Relaxed structures: Pm-3m AuZn(110) on Fm-3m SrS(100)

4 cells of AuZn(110) on 3 of SrS(100), with [1-10] along [011]; the film is strained by +1.8% and −4.1% in the plane and +0.8% along its normal. The learned potential PET-MAD placed the film on the substrate, for up to three pairs of terminations. DFT then relaxed up to 6 Å on each side of the interface, with the rest of the substrate held and the rest of the film rigid, and the same atoms of each slab alone.

The interface (24 Au, 18 S, 18 Sr and 24 Zn atoms), relaxed in r2SCAN+rVV10:
84
Lattice="4.2603 0 0 0 12.7808 0 0 0 43.2" pbc="T T F"
S 0.004 0.003 6.941
S 0.004 4.264 6.941
S 0.004 8.524 6.941
Sr 2.134 2.133 6.986
Sr 2.134 6.393 6.986
Sr 2.134 10.653 6.986
Sr 0.005 0.004 9.928
S 2.133 2.134 9.944
Sr 0.005 4.264 9.928
S 2.133 6.395 9.944
Sr 0.005 8.524 9.928
S 2.133 10.655 9.944
S 0 0 12.95
Sr 2.13 2.13 12.95
S 0 4.26 12.95
Sr 2.13 6.39 12.95
S 0 8.521 12.95
Sr 2.13 10.651 12.95
Sr 0 0 15.963
S 2.13 2.13 15.963
Sr 0 4.26 15.963
S 2.13 6.39 15.963
Sr 0 8.521 15.963
S 2.13 10.651 15.963
Sr 2.134 2.12 18.949
S 0.004 4.26 18.941
Sr 2.134 6.399 18.949
S 0.003 0.011 18.987
S 0.003 8.508 18.987
Sr 2.134 10.65 18.98
S 2.138 2.162 21.931
Sr 0.007 4.259 21.91
S 2.138 6.356 21.93
S 2.137 10.649 21.929
Sr 0.007 8.56 22.042
Sr 0.007 12.738 22.043
Zn 2.141 2.606 24.343
Zn 2.141 5.912 24.343
Au 0.011 4.259 25.046
Au 0.011 1.135 25.135
Au 0.011 7.384 25.134
Zn 2.141 9.035 25.057
Zn 2.141 12.265 25.059
Au 0.011 10.649 25.164
Au 2.143 4.26 27.144
Au 2.143 1.133 27.294
Zn 0.013 2.715 27.301
Zn 0.013 5.804 27.3
Au 2.143 7.386 27.293
Zn 0.013 9.016 27.326
Au 2.143 10.649 27.347
Zn 0.013 12.283 27.325
Au 0.015 1.099 29.521
Zn 2.146 2.698 29.506
Au 0.016 4.26 29.544
Zn 2.146 5.821 29.505
Au 0.016 7.42 29.522
Zn 2.145 9.03 29.534
Au 0.015 10.65 29.511
Zn 2.145 12.27 29.534
Au 2.15 1.064 31.766
Zn 0.02 2.662 31.766
Au 2.15 4.259 31.766
Zn 0.02 5.857 31.766
Au 2.15 7.455 31.766
Zn 0.02 9.052 31.766
Au 2.15 10.65 31.766
Zn 0.02 12.247 31.766
Au 0.016 1.064 33.964
Zn 2.148 2.663 33.995
Au 0.016 4.259 33.964
Zn 2.148 5.858 33.995
Au 0.016 7.455 33.964
Zn 2.148 9.054 33.995
Au 0.016 10.65 33.964
Zn 2.148 12.249 33.995
Au 2.144 1.06 36.188
Au 2.144 4.255 36.188
Au 2.144 7.45 36.188
Au 2.144 10.646 36.188
Zn 0.015 2.658 36.322
Zn 0.015 5.854 36.322
Zn 0.015 9.049 36.322
Zn 0.015 12.244 36.322

The strained slab of Pm-3m AuZn(110) alone (24 Au and 24 Zn atoms), relaxed in r2SCAN+rVV10:
48
Lattice="4.2603 0 0 0 12.7808 0 0 0 25.6" pbc="T T F"
Zn 2.168 2.661 7.097
Zn 2.168 5.857 7.098
Zn 2.168 9.053 7.097
Zn 2.168 12.248 7.095
Au 0.038 1.063 7.223
Au 0.038 4.259 7.225
Au 0.038 7.455 7.224
Au 0.038 10.651 7.224
Zn 0.041 2.661 9.406
Zn 0.041 5.858 9.409
Zn 0.041 9.053 9.406
Zn 0.041 12.248 9.409
Au 2.171 1.064 9.511
Au 2.171 4.259 9.51
Au 2.171 7.455 9.511
Au 2.171 10.65 9.51
Au 0.043 1.065 11.667
Zn 2.174 2.662 11.707
Au 0.043 4.26 11.666
Zn 2.174 5.857 11.707
Au 0.043 7.456 11.667
Zn 2.174 9.053 11.707
Au 0.043 10.65 11.667
Zn 2.174 12.248 11.707
Au 2.177 1.065 13.918
Zn 0.047 2.663 13.918
Au 2.177 4.26 13.918
Zn 0.047 5.858 13.918
Au 2.177 7.455 13.918
Zn 0.047 9.053 13.918
Au 2.177 10.651 13.918
Zn 0.047 12.248 13.918
Au 0.043 1.065 16.116
Zn 2.175 2.664 16.148
Au 0.043 4.26 16.116
Zn 2.175 5.859 16.148
Au 0.043 7.455 16.116
Zn 2.175 9.054 16.148
Au 0.043 10.651 16.116
Zn 2.175 12.25 16.148
Au 2.171 1.061 18.341
Au 2.171 4.256 18.341
Au 2.171 7.451 18.341
Au 2.171 10.646 18.341
Zn 0.042 2.659 18.474
Zn 0.042 5.854 18.474
Zn 0.042 9.05 18.474
Zn 0.042 12.245 18.474
